Relaxed surfaces of SrNiO3 (P63/mmc)

Miller indices refer to the conventional cell with roughly a = 5.4 Å, c = 8.9 Å. A slab's termination, or an adsorbate's site, needn't be the most stable one. Unless it was free, the lattice is the bulk crystal's, which may come from another functional.

A (21-31) slab (24 Ni, 72 O and 24 Sr atoms), relaxed in r2SCAN+U with the first 48 atoms held:
120
Lattice="10.4745 0 0 3.5115 12.4793 0 0 0 26.9652" pbc="T T F"
Sr 2.982 6.339 11.603
O 6.394 0.177 11.719
Sr 2.452 2.537 11.748
O 7.689 2.537 11.748
O 4.208 8.777 11.748
O 9.445 8.777 11.748
O 8.985 4.897 11.777
Sr 5.434 11.214 11.893
Ni 5.79 7.906 12.237
O 12.064 8.543 12.327
Ni 4.73 0.302 12.526
O 5.14 2.109 12.5
Sr 6.297 4.682 12.615
O 11.534 4.682 12.615
O 8.052 10.922 12.615
O 13.29 10.922 12.615
O 7.453 7.256 12.731
Ni 7.863 9.063 12.705
O 0.53 0.822 12.904
Ni 6.804 1.459 12.994
Sr 10.671 10.63 13.338
O 3.148 0.588 13.483
O 8.386 0.588 13.483
O 3.609 4.468 13.453
O 4.904 6.827 13.483
Sr 10.141 6.827 13.483
O 6.199 9.187 13.512
Sr 9.612 3.025 13.627
Ni 13.479 12.196 13.971
O 5.767 0.354 14.061
O 2.355 6.399 14.234
O 1.756 2.733 14.35
O 6.993 2.733 14.35
Ni 1.945 4.592 14.261
Sr 3.511 8.973 14.35
O 8.749 8.973 14.35
Ni 1.567 0.874 14.439
O 4.668 11.546 14.466
O 8.219 5.112 14.639
Ni 4.019 5.749 14.728
Sr 4.374 2.441 15.073
O 10.377 0.998 15.247
O 5.6 4.878 15.217
O 10.838 4.878 15.217
O 11.298 8.758 15.188
Sr 7.356 11.118 15.217
O 12.593 11.118 15.217
Sr 6.826 7.316 15.362
O 0.536 0.276 7.463
O 5 3.985 8.388
Sr 10.788 2.54 8.544
Sr 11.623 6.637 8.619
O 4.724 0.178 8.778
Ni 4.376 11.809 8.799
O 2.952 2.316 9.034
O 3.718 5.975 9.008
Ni 3.36 4.104 9.141
O 8.4 2.192 9.246
O 9.98 8.421 9.194
O 6.006 11.164 9.195
Ni 3.091 0.503 9.324
O 9.587 4.731 9.39
Sr 4.714 8.59 9.41
Ni 5.355 5.241 9.627
O 1.616 4.476 9.702
Sr 5.911 2.125 9.787
O 1.169 0.662 9.926
O 3.432 10.684 9.877
O 12.69 8.348 9.962
O 7.012 4.632 10.097
Sr 8.846 10.626 10.092
Ni 8.539 3.573 10.447
Sr 8.296 6.855 10.351
O 5.649 6.76 10.706
O 4.299 4.19 10.772
Ni 10.977 8.488 10.761
O 11.389 10.301 10.763
Ni 10.624 4.742 10.935
O 10.931 6.603 10.926
Sr 9.097 0.407 11.019
O 10.224 2.945 10.966
O 3.524 0.441 11.066
O 6.822 9.02 11.111
Ni 13.059 9.655 11.248
Ni 7.224 4.004 15.754
O 2.975 4.669 15.82
O 9.418 7.049 15.91
O 4.363 7.079 15.951
O 10.089 10.733 16.005
Sr 7.825 0.82 16.074
Ni 9.631 8.907 16.085
O 2.223 0.7 16.238
O 8.88 3.348 16.217
Ni 9.287 5.207 16.26
O 5.528 9.513 16.275
Ni 11.755 10.042 16.51
O 2.878 9.11 16.722
O 4.975 0.526 16.783
Sr 1.129 3.064 16.812
Sr 11.989 6.86 16.829
O 6.107 3.102 16.979
O 7.614 5.29 16.985
O 8.132 9.522 17.108
Sr 3.975 11.376 17.099
Ni 4.346 8.228 17.452
O 10.706 8.969 17.556
Ni 3.425 0.559 17.68
O 3.631 2.392 17.669
O 10.409 5.076 17.658
Sr 5.167 5.303 17.718
O 12.007 11.327 17.749
O 6.088 7.691 17.841
Ni 6.415 9.49 17.812
Ni 5.467 1.753 18.009
O 6.482 11.326 18.073
O 6.979 1.007 18.388
O 3.511 6.997 18.411
Sr 9.609 11.143 18.493
O 4.79 9.523 18.63
O 4.53 0.634 19.116

A (10-14) slab (24 Ni, 72 O and 24 Sr atoms), relaxed in r2SCAN+U with the first 44 atoms held:
120
Lattice="5.4013 0 0 0 20.7515 0 0 0 27.5377" pbc="T T F"
O 1.35 1.772 11.746
O 4.051 1.772 11.746
O 1.35 12.148 11.746
O 4.051 12.148 11.746
O 0 16.773 12.016
Sr 2.701 16.633 12.083
Ni 2.701 13.298 12.341
O 1.485 5.625 12.387
O 3.916 5.625 12.387
Ni 0 18.562 12.5
O 0 10.039 12.757
Sr 2.701 10.039 12.757
O 0 20.415 12.757
Sr 2.701 20.415 12.757
Ni 0 1.516 13.015
O 1.485 14.454 13.128
O 3.916 14.454 13.128
Ni 2.701 6.781 13.174
Sr 2.701 3.446 13.432
O 0 3.306 13.499
O 1.35 7.931 13.769
O 4.051 7.931 13.769
O 1.35 18.306 13.769
O 4.051 18.306 13.769
O 2.701 12.556 14.039
Sr 0 12.416 14.106
O 1.216 1.407 14.41
O 4.186 1.407 14.41
Ni 0 9.081 14.364
Ni 2.701 14.345 14.523
Sr 0 5.822 14.78
O 2.701 5.822 14.78
Sr 0 16.198 14.78
O 2.701 16.198 14.78
Ni 2.701 18.05 15.038
Ni 0 2.563 15.197
O 1.216 10.237 15.151
O 4.186 10.237 15.151
O 2.701 19.839 15.522
Sr 0 19.98 15.455
O 1.35 3.713 15.792
O 4.051 3.713 15.792
O 1.35 14.089 15.792
O 4.051 14.089 15.792
O 2.817 20.393 7.23
O 3.693 10.167 7.945
O 3.24 13.978 7.988
O 5.277 4.628 8.122
O 1.847 14.088 8.133
Ni 2.67 0.925 8.247
Sr 2.587 4.233 8.214
O 5.323 8.149 8.494
Ni 5.209 6.285 8.647
Sr 2.813 18.472 8.813
O 0.08 18.664 8.807
O 1.475 2.114 9.047
O 3.846 2.121 8.994
Sr 2.503 8.299 8.953
Ni 5.095 9.914 8.954
Ni 2.732 15.311 9.17
O 3.578 6.164 9.359
O 5.302 11.746 9.433
Sr 2.68 11.937 9.421
O 4.238 16.341 9.441
O 1.158 6.092 9.826
O 1.583 16.564 9.799
O 2.692 0.157 9.898
Sr 0.003 0.086 10.15
O 1.179 9.861 10.263
Ni 0.044 17.569 10.259
Ni 2.685 2.005 10.443
O 4.137 9.823 10.465
O 2.75 3.886 10.632
Sr 5.383 3.815 10.748
O 2.854 14.219 10.655
Sr 0.02 14.331 10.779
Ni 2.634 5.764 10.965
Ni 0.005 11.015 11.113
O 1.218 18.728 11.141
O 4.178 18.663 11.085
O 2.681 7.564 11.483
Sr 5.393 7.723 11.549
Sr 2.692 8.138 15.989
O 5.382 8.297 16.055
Ni 2.706 4.846 16.424
O 3.919 17.885 16.396
O 1.477 17.95 16.453
Ni 5.335 10.097 16.572
Sr 2.72 1.53 16.759
Sr 2.682 12.047 16.79
O 0.153 1.642 16.883
O 0.05 11.975 16.905
O 1.436 6.039 17.072
Ni 5.386 13.857 17.095
O 3.88 6.001 17.274
Ni 2.745 19.044 17.279
Sr 2.704 15.775 17.387
O 5.392 15.704 17.64
O 3.858 9.769 17.712
O 4.283 20.049 17.739
Sr 5.381 3.924 18.116
O 2.601 4.115 18.105
O 1.538 20.272 18.097
O 0.877 9.697 18.178
Ni 0.032 0.55 18.367
O 1.145 13.74 18.544
O 4.176 13.747 18.491
Ni 2.394 5.948 18.584
Sr 5.203 7.562 18.584
O 2.781 17.949 18.731
Sr 0.112 18.141 18.724
Ni 2.508 9.576 18.891
O 2.622 7.713 19.044
Sr 5.287 11.628 19.324
Ni 5.37 14.936 19.291
O 4.548 1.774 19.405
O 2.576 11.233 19.416
O 0.539 1.883 19.55
O 0.992 5.694 19.593
O 0.116 16.22 20.308
